Relaxed surfaces of Se3SZr4Si8Nb4Sb4 (P4mm)

Miller indices refer to the conventional cell with roughly a = 5.1 Å, c = 16.4 Å. A slab's termination, or an adsorbate's site, needn't be the most stable one. Unless it was free, the lattice is the bulk crystal's, which may come from another functional.

A (001) slab (4 Nb, 1 S, 4 Sb, 3 Se, 8 Si and 4 Zr atoms), relaxed in PBEsol with the first 8 atoms held:
24
Lattice="5.0953 0 0 0 5.0953 0 0 0 29.48" pbc="T T F"
Nb 0 0 12.592
Nb 2.548 2.548 12.594
Sb 2.548 0 13.785
Sb 0 2.548 13.785
Sb 0 0 15.685
Sb 2.548 2.548 15.685
Nb 2.548 0 16.877
Nb 0 2.548 16.877
Se 0 0 7.381
S 2.548 2.548 7.592
Zr 2.548 0 8.494
Zr 0 2.548 8.494
Si 1.274 1.274 10.618
Si 3.822 1.274 10.618
Si 1.274 3.822 10.618
Si 3.822 3.822 10.618
Si 1.274 1.274 18.854
Si 3.821 1.274 18.854
Si 1.274 3.821 18.854
Si 3.821 3.821 18.854
Zr 0 0 20.974
Zr 2.548 2.548 20.974
Se 2.548 0 22.083
Se 0 2.548 22.083

A (101) slab (12 Nb, 3 S, 12 Sb, 9 Se, 24 Si and 12 Zr atoms), relaxed in PBEsol with the first 24 atoms held:
72
Lattice="5.0953 0 0 0 17.1985 0 0 0 28.4358" pbc="T T F"
Nb 0 3.34 12.367
Zr 2.548 12.122 12.423
Sb 2.548 4.479 12.72
Se 0 13.061 12.715
Si 1.274 1.078 12.999
Si 3.821 1.078 12.999
Si 1.276 9.695 13.002
Si 3.82 9.695 13.002
Sb 0 6.294 13.283
S 2.548 15.003 13.317
Nb 2.548 7.432 13.636
Zr 0 15.859 13.583
Nb 2.548 2.587 14.8
Zr 0 11.339 14.848
Se 2.548 12.306 15.148
Sb 0 3.724 15.153
Si 1.274 0.324 15.432
Si 3.821 0.324 15.432
Si 1.276 8.939 15.439
Si 3.82 8.939 15.439
Sb 2.548 5.538 15.716
Se 0 14.165 15.724
Zr 2.548 15.105 16.016
Nb 0 6.677 16.069
Sb 2.548 5.796 7.596
Se 0 14.452 7.585
Nb 0 4.748 7.694
Zr 2.548 13.65 7.841
Si 1.269 2.572 8.139
Si 3.826 2.572 8.139
Si 1.277 11.182 8.14
Si 3.818 11.182 8.14
Sb 0 7.927 8.226
S 2.548 16.463 8.45
Zr 0 0.071 8.756
Nb 2.548 8.938 8.814
Nb 2.548 4.09 9.971
Zr 0 12.874 10.011
Sb 0 5.304 10.295
Se 2.548 13.834 10.38
Si 1.268 1.834 10.536
Si 3.827 1.834 10.536
Si 1.28 10.442 10.546
Si 3.816 10.442 10.546
Sb 2.548 7.008 10.782
Se 0 15.657 10.857
Zr 2.548 16.591 11.145
Nb 0 8.183 11.181
Nb 0 1.839 17.248
Zr 2.548 10.637 17.338
Sb 2.548 3.016 17.643
Se 0 11.557 17.598
Si 1.27 8.177 17.901
Si 3.825 8.177 17.901
Si 1.28 16.787 17.886
Si 3.816 16.787 17.886
Sb 0 4.712 18.139
S 2.548 13.466 18.063
Zr 0 14.337 18.402
Nb 2.548 5.917 18.461
Nb 2.548 1.1 19.612
Zr 0 9.894 19.69
Sb 0 2.099 20.207
Se 2.548 10.726 20.163
Si 1.268 7.413 20.296
Si 3.827 7.413 20.296
Si 1.268 16.061 20.28
Si 3.828 16.061 20.28
Zr 2.548 13.615 20.497
Nb 0 5.242 20.746
Sb 2.548 4.192 20.828
Se 0 12.799 20.801

A (112) slab (16 Nb, 4 S, 16 Sb, 12 Se, 32 Si and 16 Zr atoms), relaxed in PBEsol with the first 40 atoms held:
96
Lattice="7.2058 0 0 0 17.9374 0 0 0 27.3651" pbc="T T F"
Si 1.804 7.486 11.192
Si 5.402 7.486 11.192
Si 1.801 16.438 11.185
Si 5.405 16.438 11.185
Nb 0 0.309 11.978
Nb 3.603 0.307 11.977
Nb 1.801 4.955 12.049
Nb 5.404 4.955 12.049
Zr 0 9.425 12.043
Zr 1.801 13.759 11.977
Zr 5.404 13.759 11.977
Zr 3.603 9.451 12.054
Si 0 6.761 12.844
Si 3.603 6.763 12.839
Si 0 15.715 12.834
Si 3.603 15.715 12.835
Sb 0 3.139 13.22
Sb 3.603 3.14 13.22
Se 0 12.134 13.231
S 3.603 12.214 13.266
Sb 1.801 0.676 14.106
Sb 5.404 0.676 14.106
Se 1.801 9.628 14.099
Se 5.404 9.628 14.099
Si 1.799 6.038 14.491
Si 5.407 6.038 14.491
Si 1.802 14.991 14.484
Si 5.404 14.991 14.484
Nb 1.801 3.508 15.348
Nb 5.404 3.508 15.348
Zr 3.603 7.977 15.342
Zr 1.801 12.311 15.276
Zr 5.404 12.311 15.276
Nb 0 16.797 15.277
Nb 3.603 16.799 15.278
Zr 0 8.004 15.354
Si 0 5.316 16.139
Si 3.603 5.314 16.143
Si 0 14.267 16.134
Si 3.603 14.268 16.134
Sb 1.803 3.684 7.422
Sb 5.403 3.684 7.422
Se 1.792 12.624 7.376
Se 5.414 12.624 7.376
Si 1.79 8.896 7.94
Si 5.416 8.896 7.94
Si 1.791 17.787 7.953
Si 5.415 17.787 7.953
Nb 0 1.732 8.722
Nb 3.603 1.717 8.717
Zr 3.603 11.013 8.667
Zr 0 11.065 8.711
Nb 1.795 6.462 8.797
Nb 5.411 6.462 8.797
Zr 1.729 15.067 8.782
Zr 5.477 15.067 8.782
Si 0 8.246 9.504
Si 3.603 8.241 9.498
Si 0 17.147 9.51
Si 3.603 17.112 9.487
Sb 0 4.565 9.805
Sb 3.603 4.567 9.798
S 0 13.617 10.03
Se 3.603 13.566 9.957
Sb 1.804 2.141 10.794
Sb 5.402 2.141 10.794
Se 1.809 11.077 10.759
Se 5.397 11.077 10.759
Sb 0 1.676 16.534
Sb 3.603 1.676 16.53
Se 3.603 10.689 16.55
S 0 10.762 16.597
Se 1.791 8.19 17.35
Se 5.415 8.19 17.35
Sb 1.802 17.193 17.521
Sb 5.404 17.193 17.521
Si 1.805 4.618 17.833
Si 5.4 4.618 17.833
Si 1.8 13.521 17.822
Si 5.406 13.521 17.822
Nb 0 15.302 18.527
Nb 3.603 15.3 18.524
Nb 1.805 2.083 18.609
Nb 5.401 2.083 18.609
Zr 0 6.64 18.579
Zr 3.603 6.674 18.581
Zr 1.793 10.735 18.609
Zr 5.413 10.735 18.609
Si 0 3.945 19.375
Si 3.603 3.958 19.383
Si 0 12.884 19.396
Si 3.603 12.87 19.377
S 3.603 9.213 19.735
Sb 0 0.13 19.904
Sb 3.603 0.126 19.906
Se 0 9.144 19.943

A (203) slab (20 Nb, 5 S, 20 Sb, 15 Se, 40 Si and 20 Zr atoms), relaxed in PBEsol with the first 48 atoms held:
120
Lattice="5.0953 0 0 0 36.2348 0 0 0 25.9025" pbc="T T F"
Nb 2.548 1.381 10.897
Nb 0 19.497 10.896
S 2.548 13.884 11.095
Se 0 31.922 11.058
Si 1.274 17.171 11.219
Si 3.821 17.171 11.219
Si 1.274 35.288 11.219
Si 3.821 35.288 11.219
Sb 0 2.461 11.4
Sb 2.548 20.578 11.4
Zr 0 14.697 11.473
Zr 2.548 32.814 11.473
Zr 0 10.048 12.12
Zr 2.548 28.191 12.132
Sb 2.548 4.183 12.201
Sb 0 22.301 12.201
Si 1.276 7.59 12.383
Si 3.82 7.59 12.383
Si 1.276 25.709 12.38
Si 3.82 25.709 12.38
Se 2.548 10.965 12.547
Se 0 29.083 12.547
Nb 0 5.264 12.704
Nb 2.548 23.381 12.704
Nb 0 0.304 13.206
Nb 2.548 18.424 13.207
Se 0 12.73 13.368
S 2.548 30.927 13.405
Si 1.274 16.096 13.529
Si 3.821 16.096 13.529
Si 1.274 34.213 13.529
Si 3.821 34.213 13.529
Sb 2.548 1.386 13.709
Sb 0 19.503 13.709
Zr 2.548 13.622 13.783
Zr 0 31.739 13.783
Zr 2.548 8.999 14.442
Zr 0 27.09 14.43
Sb 0 3.109 14.511
Sb 2.548 21.225 14.511
Si 1.276 6.516 14.69
Si 3.82 6.516 14.69
Si 1.276 24.632 14.693
Si 3.82 24.632 14.693
Se 0 9.891 14.857
Se 2.548 28.008 14.857
Nb 2.548 4.189 15.014
Nb 0 22.307 15.014
Sb 2.548 6.711 7.486
Sb 0 24.83 7.486
Se 2.548 13.015 7.667
Se 0 31.167 7.66
Si 1.287 9.706 7.823
Si 3.808 9.706 7.823
Zr 0 12.138 7.754
Si 1.272 27.844 7.813
Si 3.823 27.844 7.813
Zr 2.548 30.322 7.792
Nb 0 7.433 8.208
Nb 2.548 25.565 8.202
Se 0 14.929 8.64
Nb 0 2.309 8.732
Sb 2.548 3.465 8.748
Nb 2.548 20.422 8.733
Sb 0 21.582 8.747
S 2.548 33.022 8.782
Si 1.265 0.09 8.927
Si 3.831 0.09 8.927
Si 1.283 18.207 8.93
Si 3.813 18.207 8.93
Zr 0 33.775 9.193
Zr 2.548 15.636 9.257
Sb 0 5.135 9.75
Sb 2.548 23.258 9.745
Zr 2.548 11.178 9.867
Zr 0 29.271 9.853
Si 1.273 8.666 10.093
Si 3.822 8.666 10.093
Si 1.276 26.789 10.093
Si 3.82 26.789 10.093
Se 0 12.078 10.319
Se 2.548 30.185 10.343
Nb 2.548 6.331 10.365
Nb 0 24.452 10.363
Nb 0 17.361 15.542
Nb 2.548 35.479 15.544
S 2.548 11.7 15.586
Se 0 29.737 15.579
Si 1.277 15.031 15.814
Si 3.818 15.031 15.814
Si 1.27 33.149 15.814
Si 3.825 33.149 15.814
Zr 0 12.534 16.035
Zr 2.548 30.671 16.01
Sb 0 0.434 16.158
Sb 2.548 18.555 16.155
Zr 0 7.994 16.706
Zr 2.548 26.131 16.713
Si 1.263 5.462 16.979
Si 3.833 5.462 16.979
Si 1.284 23.586 16.982
Si 3.812 23.586 16.982
Sb 2.548 2.098 17.16
Nb 0 3.248 17.181
Sb 0 20.22 17.166
Nb 2.548 21.371 17.18
Se 2.548 8.744 17.276
Se 0 26.87 17.3
Nb 2.548 16.264 17.702
Nb 0 34.373 17.702
Zr 2.548 11.548 18.033
Si 1.261 13.994 18.084
Si 3.835 13.994 18.084
S 2.548 28.909 18.093
Zr 0 29.646 18.126
Si 1.284 32.099 18.088
Si 3.812 32.099 18.088
Se 0 10.682 18.208
Sb 0 16.992 18.419
Sb 2.548 35.091 18.426

A (201) slab (20 Nb, 5 S, 20 Sb, 15 Se, 40 Si and 20 Zr atoms), relaxed in PBEsol with the first 42 atoms held:
120
Lattice="5.0953 0 0 0 33.2455 0 0 0 27.2898" pbc="T T F"
Se 0 13.904 11.456
Se 2.548 30.526 11.456
S 2.548 15.914 11.768
Se 0 32.45 11.755
Zr 2.548 0.176 11.905
Zr 0 16.799 11.905
Si 1.276 10.616 12.234
Si 3.82 10.616 12.234
Si 1.276 27.238 12.237
Si 3.82 27.238 12.237
Nb 0 4.236 12.535
Nb 2.548 20.861 12.535
Sb 2.548 5.415 12.718
Sb 0 22.038 12.718
Sb 0 7.293 13.009
Sb 2.548 23.915 13.009
Nb 2.548 8.471 13.192
Nb 0 25.093 13.192
Si 1.274 2.092 13.492
Si 3.821 2.092 13.492
Si 1.274 18.715 13.491
Si 3.821 18.715 13.491
Zr 0 12.513 13.819
Zr 2.548 29.164 13.823
Se 2.548 13.513 13.974
Se 0 30.136 13.974
Se 0 15.437 14.272
S 2.548 32.146 14.286
Zr 2.548 16.409 14.423
Zr 0 33.031 14.423
Si 1.276 10.225 14.755
Si 3.82 10.225 14.755
Si 1.276 26.848 14.751
Si 3.82 26.848 14.751
Nb 2.548 3.848 15.053
Nb 0 20.469 15.053
Sb 0 5.025 15.236
Sb 2.548 21.648 15.236
Sb 2.548 6.902 15.527
Sb 0 23.525 15.527
Nb 0 8.08 15.709
Nb 2.548 24.703 15.709
Sb 2.548 5.974 7.45
Sb 0 22.593 7.45
Nb 0 4.983 7.721
Nb 2.548 21.602 7.727
Sb 0 8.187 7.832
Sb 2.548 24.81 7.831
Nb 2.548 9.202 8.329
Nb 0 25.824 8.324
Si 1.269 2.877 8.461
Si 3.827 2.877 8.461
Si 1.279 19.502 8.472
Si 3.817 19.502 8.472
Se 2.548 14.162 8.691
Se 0 30.81 8.661
Zr 0 13.324 8.972
Zr 2.548 30.009 8.977
Se 0 16.257 9.108
S 2.548 32.895 9.245
Zr 0 0.492 9.439
Zr 2.548 17.118 9.51
Si 1.271 10.989 9.675
Si 3.824 10.989 9.675
Si 1.283 27.624 9.654
Si 3.813 27.624 9.654
Nb 2.548 4.639 10.052
Nb 0 21.267 10.057
Sb 0 5.873 10.227
Sb 2.548 22.5 10.23
Sb 2.548 7.61 10.464
Sb 0 24.239 10.463
Nb 0 8.853 10.697
Nb 2.548 25.483 10.693
Si 1.268 2.491 10.944
Si 3.827 2.491 10.944
Si 1.276 19.121 10.956
Si 3.82 19.121 10.956
Zr 2.548 12.965 11.305
Zr 0 29.559 11.295
Si 1.266 1.715 16.015
Si 3.83 1.715 16.015
Si 1.281 18.336 16.018
Si 3.815 18.336 16.018
Zr 2.548 12.213 16.369
Zr 0 28.793 16.358
Se 0 13.157 16.503
Se 2.548 29.775 16.489
S 2.548 15.078 16.683
Se 0 31.627 16.702
Zr 0 15.994 16.894
Zr 2.548 32.629 16.867
Si 1.271 9.869 17.221
Si 3.825 9.869 17.221
Si 1.28 26.485 17.225
Si 3.815 26.485 17.225
Nb 0 3.444 17.488
Nb 2.548 20.073 17.486
Sb 2.548 4.501 17.915
Sb 0 21.13 17.917
Nb 2.548 7.769 18.147
Nb 0 24.39 18.154
Sb 0 6.673 18.328
Sb 2.548 23.281 18.319
Si 1.278 1.34 18.494
Si 3.818 1.34 18.494
Si 1.263 17.971 18.49
Si 3.832 17.971 18.49
Zr 0 11.786 18.811
Zr 2.548 28.431 18.801
Se 2.548 12.689 19.139
Zr 2.548 15.591 19.075
Se 0 29.326 19.148
Zr 0 32.223 19.177
S 2.548 31.516 19.348
Se 0 14.811 19.486
Si 1.278 9.464 19.625
Si 3.818 9.464 19.625
Si 1.274 26.097 19.627
Si 3.822 26.097 19.627

A (201) slab (20 Nb, 5 S, 20 Sb, 15 Se, 40 Si and 20 Zr atoms), relaxed in PBEsol with the first 42 atoms held:
120
Lattice="5.0953 0 0 0 33.2455 0 0 0 27.2609" pbc="T T F"
Sb 2.548 5.415 11.434
Sb 0 22.038 11.434
Sb 0 7.293 11.726
Sb 2.548 23.915 11.725
Nb 2.548 8.471 11.908
Nb 0 25.093 11.908
Si 1.274 2.092 12.208
Si 3.821 2.092 12.208
Si 1.274 18.715 12.208
Si 3.821 18.715 12.208
Zr 0 12.513 12.535
Zr 2.548 29.164 12.54
Se 2.548 13.513 12.69
Se 0 30.136 12.69
Se 0 15.437 12.989
S 2.548 32.146 13.002
Zr 2.548 16.409 13.139
Zr 0 33.031 13.139
Si 1.276 10.225 13.471
Si 3.82 10.225 13.471
Si 1.276 26.848 13.468
Si 3.82 26.848 13.468
Nb 2.548 3.848 13.769
Nb 0 20.469 13.769
Sb 0 5.025 13.952
Sb 2.548 21.648 13.952
Sb 2.548 6.902 14.243
Sb 0 23.525 14.243
Nb 0 8.08 14.426
Nb 2.548 24.703 14.426
Si 1.274 1.702 14.725
Si 3.821 1.702 14.725
Si 1.274 18.324 14.726
Si 3.821 18.324 14.726
Zr 2.548 12.151 15.057
Zr 0 28.745 15.053
Se 0 13.123 15.208
Se 2.548 29.745 15.208
S 2.548 15.133 15.52
Se 0 31.669 15.506
Zr 0 16.018 15.657
Zr 2.548 32.641 15.657
Se 2.548 14.116 7.433
Se 0 30.755 7.419
Zr 0 13.3 7.776
Se 0 16.353 7.808
Zr 2.548 29.961 7.786
S 2.548 32.983 7.974
Zr 0 0.383 8.324
Zr 2.548 16.974 8.408
Si 1.275 27.59 8.441
Si 3.82 27.59 8.441
Si 1.281 10.964 8.451
Si 3.814 10.964 8.451
Sb 0 5.69 8.734
Sb 2.548 22.318 8.739
Nb 2.548 4.576 8.896
Nb 0 21.205 8.896
Sb 2.548 7.785 9.017
Sb 0 24.409 9.016
Nb 0 8.844 9.456
Nb 2.548 25.47 9.452
Si 1.261 2.473 9.648
Si 3.834 2.473 9.648
Si 1.285 19.101 9.651
Si 3.81 19.101 9.651
Zr 2.548 12.943 10.049
Zr 0 29.53 10.042
Se 0 13.935 10.237
Se 2.548 30.553 10.252
Se 0 32.38 10.523
S 2.548 15.834 10.553
Zr 0 16.759 10.644
Zr 2.548 0.139 10.676
Si 1.271 10.598 10.932
Si 3.824 10.598 10.932
Si 1.28 27.221 10.933
Si 3.816 27.221 10.933
Nb 0 4.219 11.27
Nb 2.548 20.845 11.274
Si 1.272 9.823 16.009
Si 3.823 9.823 16.009
Si 1.28 26.451 16.014
Si 3.816 26.451 16.014
Nb 0 3.469 16.303
Nb 2.548 20.102 16.299
Sb 2.548 4.698 16.519
Sb 0 21.329 16.519
Sb 0 6.436 16.765
Sb 2.548 23.066 16.766
Nb 2.548 7.678 16.9
Nb 0 24.31 16.904
Si 1.278 1.333 17.203
Si 3.818 1.333 17.203
Si 1.266 17.97 17.193
Si 3.829 17.97 17.193
Zr 0 11.795 17.514
Zr 2.548 28.457 17.52
Se 2.548 12.684 17.85
Se 0 29.318 17.879
Zr 2.548 15.639 18.04
S 2.548 31.377 18.019
Se 0 14.691 18.145
Zr 0 32.237 18.106
Si 1.263 9.434 18.489
Si 3.833 9.434 18.489
Si 1.286 26.075 18.492
Si 3.81 26.075 18.492
Nb 2.548 3.059 18.732
Nb 0 19.692 18.73
Sb 0 4.054 19.243
Sb 2.548 20.685 19.237
Nb 0 7.355 19.257
Nb 2.548 23.994 19.255
Sb 2.548 6.328 19.492
Sb 0 22.966 19.497
Si 1.282 0.97 19.607
Si 3.813 0.97 19.607
Si 1.271 17.603 19.593
Si 3.825 17.603 19.593

A (213) slab (20 Nb, 5 S, 20 Sb, 15 Se, 40 Si and 20 Zr atoms), relaxed in PBEsol with the first 44 atoms held:
120
Lattice="11.3934 0 0 -2.2787 17.792 0 0 0 26.2667" pbc="T T F"
Zr 6.836 7.998 11.319
Nb 5.697 17.042 11.257
S 3.418 4.748 11.437
Sb 2.279 13.751 11.393
Se 1.139 7.064 11.708
Sb 0 15.943 11.715
Zr 9.115 3.921 11.782
Nb 7.975 12.651 11.851
Si 1.709 1.73 12.076
Si 7.406 1.73 12.076
Si 0.567 10.61 12.082
Si 6.266 10.611 12.085
Nb 9.115 17.482 12.308
Zr 10.254 8.409 12.382
Sb 5.697 14.189 12.444
Se 6.836 5.267 12.455
Zr 1.139 4.359 12.833
Se 4.557 7.502 12.759
Sb 3.418 16.381 12.767
Nb 0 13.088 12.903
Si 5.127 2.168 13.128
Si 10.824 2.168 13.129
Si 3.99 11.048 13.136
Si 9.685 11.047 13.133
Nb 3.418 0.126 13.361
Zr 2.279 8.874 13.422
S 10.254 5.624 13.541
Sb 9.115 14.626 13.497
Se 7.975 7.939 13.811
Sb 6.836 16.818 13.818
Zr 4.557 4.796 13.885
Nb 3.418 13.526 13.955
Si 2.848 2.605 14.18
Si 8.545 2.606 14.18
Si 1.708 11.486 14.189
Si 7.403 11.485 14.186
Nb 6.836 0.566 14.412
Zr 5.697 9.285 14.485
Sb 1.139 15.065 14.548
Se 2.279 6.143 14.559
Zr 7.975 5.234 14.937
Se 0 8.377 14.863
Sb -1.139 17.256 14.87
Nb 6.836 13.964 15.006
Se 10.219 5.264 7.367
Sb 9.073 14.054 7.469
Si 10.773 0.121 8.025
Si 9.638 8.898 7.958
Nb 7.022 15.835 8.247
Se 2.326 5.713 8.437
Zr 8.164 6.55 8.415
Sb 1.098 14.503 8.523
Zr 10.094 2.758 8.735
Nb 9.183 11.303 8.757
Si 8.514 0.426 8.906
Si 2.817 0.528 9.011
Si 7.452 9.327 8.968
Si 1.713 9.365 8.975
Sb 6.791 12.722 9.123
Zr 0.061 7.017 9.19
Nb -1.168 16.219 9.23
S 7.908 3.892 9.382
Se 5.694 6.243 9.379
Sb 4.516 15.124 9.364
Zr 2.279 3.189 9.787
Nb 1.121 11.746 9.82
Si 5.153 9.776 9.935
Si 0.585 0.923 9.965
Si 6.238 0.856 9.955
Si -0.523 9.698 9.96
Nb 2.239 16.64 10.247
Zr 3.414 7.473 10.257
Sb -1.114 13.366 10.265
Se -0.019 4.412 10.37
Se 9.177 6.612 10.74
Sb 7.968 15.424 10.706
Zr 5.729 3.545 10.761
Nb 4.571 12.219 10.805
Si 4.016 1.319 10.994
Si 9.664 1.262 11.011
Si 2.873 10.183 10.983
Si 8.571 10.186 11.022
Si 6.241 3.023 15.239
Si 0.544 3.02 15.279
Si -0.587 11.897 15.277
Si 5.142 11.95 15.258
Nb 10.237 0.991 15.458
S 5.63 6.52 15.546
Zr 9.087 9.697 15.492
Sb 4.564 15.583 15.56
Se 3.454 8.808 15.881
Zr -0.007 5.708 15.994
Nb -1.1 14.372 16.018
Sb 2.253 17.635 15.991
Si 9.643 3.427 16.331
Si 3.941 3.506 16.299
Si 2.827 12.317 16.295
Si 8.572 12.373 16.308
Nb 2.299 1.464 16.442
Zr 1.184 10.047 16.528
Se 9.104 6.942 16.888
Sb 8.018 15.887 16.897
Zr 3.345 6.206 17.041
Se 6.942 9.359 17.026
Nb 2.297 14.809 17.034
Sb 8.018 0.485 17.141
Si 1.71 3.836 17.287
Si 7.351 3.876 17.284
Si 0.605 12.699 17.264
Si 6.274 12.802 17.36
Nb 5.621 1.897 17.501
S 1.151 7.436 17.633
Zr 4.624 10.508 17.557
Sb 0.033 16.51 17.741
Zr 6.59 6.618 17.781
Nb 5.515 15.19 18.022
Si 4.011 13.134 18.244
Si 5.155 4.283 18.314
Sb 3.454 16.956 18.797
Se 4.543 7.923 18.864

A (212) slab (20 Nb, 5 S, 20 Sb, 15 Se, 40 Si and 20 Zr atoms), relaxed in PBEsol with the first 48 atoms held:
120
Lattice="11.3934 0 0 2.2787 17.0468 0 0 0 26.4991" pbc="T T F"
S 7.975 2.671 11.337
Sb 3.418 11.307 11.306
Zr 2.279 1.808 11.577
Zr 11.393 5.911 11.621
Si 1.711 8.104 11.604
Si 7.407 8.103 11.602
Nb 9.115 10.158 11.625
Nb 6.836 14.591 11.578
Si 2.848 16.644 11.599
Si 8.545 16.644 11.599
Se 5.697 4.936 11.891
Sb 12.533 13.442 11.896
Se 11.393 3.06 12.412
Sb 6.836 11.611 12.404
Zr 5.697 2.112 12.675
Zr 3.418 6.188 12.727
Si 5.125 8.408 12.701
Si 10.823 8.409 12.704
Nb 12.533 10.462 12.723
Nb 10.254 14.894 12.676
Si 6.266 16.949 12.697
Si 11.963 16.949 12.697
Se 9.115 5.241 12.989
Sb 4.557 13.746 12.994
S 3.418 3.281 13.533
Sb 10.254 11.916 13.502
Si 1.709 0.207 13.795
Si 7.406 0.206 13.794
Zr 9.115 2.417 13.773
Zr 6.836 6.52 13.817
Si 2.849 8.713 13.797
Si 8.547 8.713 13.8
Nb 4.557 10.767 13.821
Nb 2.279 15.2 13.773
Se 1.139 5.545 14.087
Sb 7.975 14.051 14.092
Se 6.836 3.67 14.608
Sb 2.279 12.22 14.6
Si 5.127 0.511 14.893
Si 10.824 0.511 14.893
Zr 1.139 2.722 14.871
Zr 10.254 6.797 14.922
Si 6.266 9.018 14.9
Si 11.961 9.018 14.897
Nb 7.975 11.071 14.919
Nb 5.697 15.503 14.872
Se 4.557 5.85 15.185
Sb 11.393 14.355 15.19
Se 3.366 3.661 7.356
Sb 10.15 12.061 7.473
Si 2.85 7.22 8.399
Si 8.578 7.397 8.429
Nb 8.16 13.771 8.431
Si 3.967 15.848 8.447
Si 9.648 15.872 8.442
Zr 3.227 1.043 8.453
Se 6.86 4.016 8.454
Zr 1.315 4.81 8.55
Nb 10.303 9.216 8.478
Sb 2.186 12.418 8.486
Sb 7.881 10.455 8.903
S 1.073 2.102 9.201
Si 11.999 7.46 9.347
Si 7.381 16.093 9.345
Zr 4.619 5.213 9.386
Si 6.292 7.52 9.429
Nb 11.35 14.013 9.446
Si 13.091 16.046 9.409
Zr 6.833 1.346 9.516
Se 10.261 4.382 9.496
Nb 2.274 9.502 9.511
Sb 5.694 12.874 9.452
Sb 11.442 11.072 10.146
Se 4.541 2.473 10.249
Zr 10.282 1.567 10.528
Zr 7.978 5.508 10.488
Si 4.014 7.797 10.473
Si 9.716 7.794 10.527
Nb 3.402 14.262 10.481
Si 5.109 16.323 10.522
Si 10.853 16.389 10.492
Nb 5.694 9.842 10.573
Sb 9.101 13.051 10.824
Se 2.339 4.614 10.865
S 10.191 3.915 15.648
Sb 5.71 12.61 15.675
Nb 9.115 15.816 15.925
Si 2.805 0.811 15.971
Si 8.516 0.807 16.019
Zr 4.549 3.074 15.991
Zr 2.251 7.077 15.965
Si 3.971 9.273 16.012
Si 9.692 9.337 15.974
Nb 11.406 11.397 16.012
Se 8.009 6.151 16.238
Sb 3.368 14.584 16.347
Se 2.258 4.202 17.004
Zr 5.749 7.286 17.035
Sb 9.12 12.794 17.039
Nb 12.531 16.148 16.983
Si 0.525 1.136 17.139
Si 6.24 1.083 17.067
Zr 7.906 3.412 17.078
Si 1.721 9.629 17.092
Si 7.416 9.598 17.144
Nb 3.456 11.653 17.053
Se 11.489 6.541 17.443
Sb 6.924 15.198 17.593
S 5.731 4.559 17.838
Zr 11.163 3.757 17.878
Sb 12.622 13.242 18.013
Nb 4.5 16.437 18.019
Si 3.945 1.205 18.07
Si 9.661 1.363 18.099
Zr 9.189 7.648 18.08
Si 5.165 9.806 18.071
Si 10.819 9.828 18.051
Nb 6.655 11.909 18.075
Sb 4.641 13.594 19.026
Se 9.117 4.942 19.09

A (213) slab (20 Nb, 5 S, 20 Sb, 15 Se, 40 Si and 20 Zr atoms), relaxed in PBEsol with the first 48 atoms held:
120
Lattice="11.3934 0 0 -2.2787 17.792 0 0 0 26.3004" pbc="T T F"
Zr 3.418 7.534 11.33
Nb 2.279 16.607 11.256
Se 0 4.391 11.404
Sb -1.139 13.314 11.393
Se 9.115 6.626 11.708
Sb 7.975 15.505 11.715
Zr 5.697 3.483 11.782
Nb 4.557 12.213 11.851
Si 3.988 1.292 12.077
Si 9.684 1.292 12.076
Si 2.849 10.171 12.081
Si 8.547 10.172 12.084
Nb 5.697 17.042 12.309
Zr 6.836 7.998 12.371
Sb 2.279 13.751 12.445
S 3.418 4.748 12.489
Zr 9.115 3.921 12.833
Se 1.139 7.064 12.759
Sb 0 15.943 12.767
Nb 7.975 12.651 12.903
Si 1.709 1.73 13.128
Si 7.406 1.73 13.128
Si 0.567 10.61 13.134
Si 6.266 10.611 13.137
Zr 10.254 8.409 13.434
Nb 9.115 17.482 13.36
Se 6.836 5.267 13.507
Sb 5.697 14.189 13.496
Se 4.557 7.502 13.811
Sb 3.418 16.381 13.818
Zr 1.139 4.359 13.885
Nb 0 13.088 13.955
Si 5.127 2.168 14.18
Si 10.824 2.168 14.18
Si 3.99 11.048 14.187
Si 9.685 11.047 14.185
Nb 3.418 0.126 14.413
Zr 2.279 8.874 14.474
Sb 9.115 14.626 14.549
S 10.254 5.624 14.593
Zr 4.557 4.796 14.937
Se 7.975 7.939 14.863
Sb 6.836 16.818 14.87
Nb 3.418 13.526 15.006
Si 2.848 2.605 15.232
Si 8.545 2.606 15.232
Si 1.708 11.486 15.241
Si 7.403 11.485 15.238
Se 6.834 4.84 7.385
Sb 5.645 13.615 7.468
Si 6.251 8.47 7.964
Si 5.106 17.475 8.023
Nb 3.607 15.41 8.246
Se 10.287 5.264 8.436
Zr 4.758 6.171 8.374
Sb 9.081 14.067 8.526
Zr 6.809 2.326 8.765
Nb 5.771 10.872 8.76
Si 5.124 0.003 8.911
Si 10.775 0.09 9.005
Si 4.039 8.892 8.972
Si 9.668 8.924 8.966
Sb 3.373 12.283 9.124
Se 4.458 3.437 9.239
Zr 8.03 6.527 9.228
Nb 6.81 15.768 9.232
Se 2.288 5.828 9.377
Sb 1.099 14.696 9.358
Zr 10.142 2.742 9.759
Nb 9.094 11.308 9.818
Si 1.751 9.342 9.942
Si 2.827 0.421 9.955
Si 8.56 0.457 9.983
Si 7.453 9.261 9.963
Zr 0.001 7.074 10.228
Nb -1.179 16.214 10.245
Sb 6.862 12.929 10.267
S 7.936 3.917 10.435
Se 5.74 6.162 10.728
Sb 4.549 14.985 10.705
Zr 2.34 3.134 10.817
Nb 1.156 11.784 10.808
Si 6.249 0.826 11.016
Si 0.589 0.902 10.982
Si -0.545 9.748 10.979
Si 5.149 9.75 11.02
Nb 6.829 0.563 15.453
Se 2.233 6.169 15.52
Zr 5.68 9.257 15.484
Sb 1.148 15.146 15.558
Se 0.014 8.364 15.874
Zr 7.971 5.29 16.021
Nb 6.873 13.943 16.014
Sb -1.166 17.204 15.992
Si 6.255 2.994 16.323
Si 0.529 3.07 16.301
Si -0.589 11.88 16.296
Si 5.164 11.933 16.3
Nb 10.269 1.031 16.439
Zr 9.147 9.641 16.521
S 5.646 6.404 16.782
Sb 4.597 15.447 16.901
Zr -0.051 5.766 17.023
Se 3.562 8.918 17.029
Nb -1.112 14.371 17.034
Sb 4.61 0.054 17.133
Si 3.957 3.431 17.288
Si 9.676 3.399 17.282
Si 2.85 12.345 17.345
Si 8.574 12.275 17.253
Nb 2.218 1.466 17.494
Zr 1.218 10.032 17.548
Sb 8.017 16.076 17.744
Zr 3.272 6.179 17.839
Se 9.079 7.06 17.829
Nb 2.095 14.734 18.019
Si 0.599 12.669 18.248
Si 1.765 3.866 18.292
S 1.233 7.441 18.656
Sb 0.051 16.521 18.793
